Relaxed surfaces of Ti2Mn (I4/mmm)

Miller indices refer to the conventional cell with roughly a = 3.0 Å, c = 9.6 Å. A slab's termination, or an adsorbate's site, needn't be the most stable one. Unless it was free, the lattice is the bulk crystal's, which may come from another functional.

A (001) slab (3 Mn and 6 Ti atoms, net moment 3.3 μB), relaxed in r2SCAN:
9
Lattice="3.0164 0 0 0 3.0164 0 0 0 27.2302" pbc="T T F"
Ti 0 0 7.379
Mn 1.508 1.508 8.724
Ti 0 0 10.173
Ti 1.508 1.508 12.212
Mn 0 0 13.615
Ti 1.508 1.508 15.018
Ti 0 0 17.057
Mn 1.508 1.508 18.506
Ti 0 0 19.852
